Relaxed structures from a DFT study of CH3CCH adsorbed on Si-terminated C54-TiSi2(111)

They can include metastable forms and reference structures, such as a clean host or a free molecule. Learned potentials proposed many of the starting structures, and made any amorphous part.

A slab (C3H4Si48Ti24), relaxed in rev-vdW-DF2 with the first 30 atoms held:
79
Lattice="11.8869 0 0 -3.2621 11.4608 0 0 0 22.5" pbc="T T F"
Si 0.07 2.651 6
Si 6.014 2.651 6
Si 2.945 6.471 6
Si 8.889 6.471 6
Si -0.123 10.292 6
Si 5.82 10.292 6
Si 3.042 1.896 6.934
Si 8.986 1.896 6.934
Si -0.026 5.716 6.934
Si 5.917 5.716 6.934
Si 2.849 9.536 6.934
Si 8.792 9.536 6.934
Ti 5.072 0.384 7.256
Ti 11.016 0.384 7.256
Ti 2.004 4.204 7.256
Ti 7.947 4.204 7.256
Ti -1.065 8.024 7.256
Ti 4.879 8.024 7.256
Ti -0.968 3.448 8.19
Ti 4.975 3.448 8.19
Ti 1.907 7.269 8.19
Ti 7.85 7.269 8.19
Ti -1.162 11.089 8.19
Ti 4.782 11.089 8.19
Si 1.062 1.936 8.512
Si 7.005 1.936 8.512
Si 3.937 5.757 8.512
Si 9.88 5.757 8.512
Si 0.868 9.577 8.512
Si 6.812 9.577 8.512
Si 9.925 1.211 9.441
Si 3.993 1.202 9.466
Si 0.933 5.026 9.458
Si 6.864 5.03 9.454
Si 3.796 8.848 9.453
Si -2.13 8.851 9.461
Si 2.921 3.448 9.733
Si 8.861 3.458 9.73
Si -0.139 7.274 9.738
Si 5.781 7.276 9.715
Si 2.739 11.095 9.725
Si 8.66 11.092 9.772
Si -0.067 2.672 10.524
Si 5.889 2.708 10.542
Si 2.815 6.524 10.547
Si 8.781 6.508 10.54
Si -0.21 10.331 10.488
Si 5.717 10.386 10.608
Ti 7.924 1.206 11.088
Ti -1.073 4.992 11.122
Ti 4.857 5.003 11.123
Ti 7.739 8.809 11.062
Ti 1.986 1.15 11.156
Ti 1.814 8.839 11.16
Ti 4.979 0.437 11.896
Ti 10.839 0.462 11.929
Ti 1.876 4.265 11.893
Ti 7.798 4.268 11.893
Ti -1.208 8.082 11.901
Ti 4.741 8.059 11.902
Si 6.707 6.551 12.21
Si 3.784 10.425 12.25
Si 3.817 2.729 12.256
Si 9.727 2.748 12.283
Si 0.746 6.563 12.255
Si -2.513 10.243 12.581
Si -0.098 10.341 12.816
Si 6.162 2.604 12.903
Si 0.179 2.663 12.865
Si 3.085 6.417 12.914
Si 9.04 6.409 12.904
Si 6.155 9.875 12.99
C 7.113 10.988 14.12
C 8.502 11.05 14.069
H 1.612 0.682 14.815
H 9.841 0.098 14.893
C 0.652 0.274 15.165
H 0.072 1.09 15.629
H -2.383 10.998 15.955

A slab (C3H4Si48Ti24), relaxed in rev-vdW-DF2 with the first 30 atoms held:
79
Lattice="11.8869 0 0 -3.2621 11.4608 0 0 0 22.5" pbc="T T F"
Si 0.07 2.651 6
Si 6.014 2.651 6
Si 2.945 6.471 6
Si 8.889 6.471 6
Si -0.123 10.292 6
Si 5.82 10.292 6
Si 3.042 1.896 6.934
Si 8.986 1.896 6.934
Si -0.026 5.716 6.934
Si 5.917 5.716 6.934
Si 2.849 9.536 6.934
Si 8.792 9.536 6.934
Ti 5.072 0.384 7.256
Ti 11.016 0.384 7.256
Ti 2.004 4.204 7.256
Ti 7.947 4.204 7.256
Ti -1.065 8.024 7.256
Ti 4.879 8.024 7.256
Ti -0.968 3.448 8.19
Ti 4.975 3.448 8.19
Ti 1.907 7.269 8.19
Ti 7.85 7.269 8.19
Ti -1.162 11.089 8.19
Ti 4.782 11.089 8.19
Si 1.062 1.936 8.512
Si 7.005 1.936 8.512
Si 3.937 5.757 8.512
Si 9.88 5.757 8.512
Si 0.868 9.577 8.512
Si 6.812 9.577 8.512
Si 6.858 5.03 9.441
Si 3.988 1.208 9.453
Si 9.951 1.21 9.461
Si 0.926 5.024 9.466
Si -2.136 8.845 9.458
Si 3.796 8.85 9.454
Si 2.933 3.455 9.725
Si -0.148 7.268 9.733
Si 5.793 7.278 9.727
Si 2.712 11.095 9.715
Si 8.68 11.093 9.738
Si 8.859 3.45 9.774
Si -0.013 2.691 10.489
Si 2.824 6.528 10.544
Si 8.753 6.492 10.534
Si -0.253 10.344 10.548
Si 5.712 10.329 10.539
Si 5.907 2.743 10.605
Ti 7.931 1.169 11.065
Ti 4.86 5.026 11.089
Ti 1.79 8.823 11.124
Ti 7.747 8.815 11.12
Ti 2.007 1.197 11.162
Ti -1.076 4.97 11.156
Ti 4.937 0.419 11.903
Ti 10.874 0.444 11.901
Ti 1.914 4.258 11.898
Ti 7.764 4.279 11.919
Ti -1.194 8.082 11.896
Ti 4.733 8.086 11.894
Si 3.639 10.37 12.211
Si 3.981 2.782 12.252
Si 0.752 6.55 12.254
Si 6.671 6.572 12.275
Si -2.322 10.383 12.256
Si 9.568 2.608 12.572
Si 0.088 2.713 12.82
Si 3.098 6.423 12.905
Si 9.008 6.465 12.881
Si 0.017 10.237 12.914
Si 5.973 10.23 12.903
Si 6.359 2.244 12.99
C 8.666 3.442 14.003
C 7.287 3.372 14.16
H 9.243 4.054 14.712
H 5.508 4.291 15.016
C 6.564 4.111 15.263
H 7.04 5.083 15.466
H 6.594 3.518 16.192

A slab (C3H4Si48Ti24), relaxed in rev-vdW-DF2 with the first 30 atoms held:
79
Lattice="11.8869 0 0 -3.2621 11.4608 0 0 0 22.5" pbc="T T F"
Si 0.07 2.651 6
Si 6.014 2.651 6
Si 2.945 6.471 6
Si 8.889 6.471 6
Si -0.123 10.292 6
Si 5.82 10.292 6
Si 3.042 1.896 6.934
Si 8.986 1.896 6.934
Si -0.026 5.716 6.934
Si 5.917 5.716 6.934
Si 2.849 9.536 6.934
Si 8.792 9.536 6.934
Ti 5.072 0.384 7.256
Ti 11.016 0.384 7.256
Ti 2.004 4.204 7.256
Ti 7.947 4.204 7.256
Ti -1.065 8.024 7.256
Ti 4.879 8.024 7.256
Ti -0.968 3.448 8.19
Ti 4.975 3.448 8.19
Ti 1.907 7.269 8.19
Ti 7.85 7.269 8.19
Ti -1.162 11.089 8.19
Ti 4.782 11.089 8.19
Si 1.062 1.936 8.512
Si 7.005 1.936 8.512
Si 3.937 5.757 8.512
Si 9.88 5.757 8.512
Si 0.868 9.577 8.512
Si 6.812 9.577 8.512
Si 3.983 1.21 9.441
Si 9.938 1.203 9.466
Si 0.921 5.03 9.454
Si 6.876 5.025 9.458
Si -2.148 8.848 9.454
Si 3.814 8.851 9.461
Si 8.864 3.447 9.733
Si 2.918 3.457 9.727
Si -0.163 7.275 9.715
Si 5.805 7.273 9.738
Si 8.683 11.095 9.725
Si 2.722 11.091 9.774
Si -0.051 2.708 10.544
Si 5.878 2.672 10.534
Si 2.837 6.508 10.539
Si 8.759 6.523 10.548
Si 5.737 10.332 10.489
Si -0.23 10.384 10.605
Ti 1.985 1.206 11.089
Ti -1.085 5.003 11.124
Ti 4.872 4.995 11.12
Ti 1.794 8.81 11.064
Ti 7.936 1.15 11.155
Ti 7.757 8.838 11.162
Ti 10.926 0.437 11.898
Ti 4.889 0.459 11.92
Ti 1.858 4.266 11.893
Ti 7.818 4.262 11.896
Ti -1.2 8.06 11.903
Ti 4.737 8.084 11.901
Si 0.765 6.55 12.21
Si 9.764 2.729 12.254
Si 3.796 2.752 12.276
Si 6.69 6.563 12.255
Si -2.156 10.422 12.252
Si 3.431 10.248 12.571
Si 5.838 10.353 12.82
Si 0.222 2.603 12.905
Si 6.133 2.644 12.881
Si 3.098 6.409 12.903
Si 9.028 6.417 12.914
Si 0.222 9.885 12.99
C 2.53 11.082 14.003
C 1.15 11.012 14.16
H 6.369 0.234 14.711
H 2.644 0.503 15.003
C 3.691 0.289 15.264
H 4.19 1.244 15.494
H 0.425 11.14 16.183
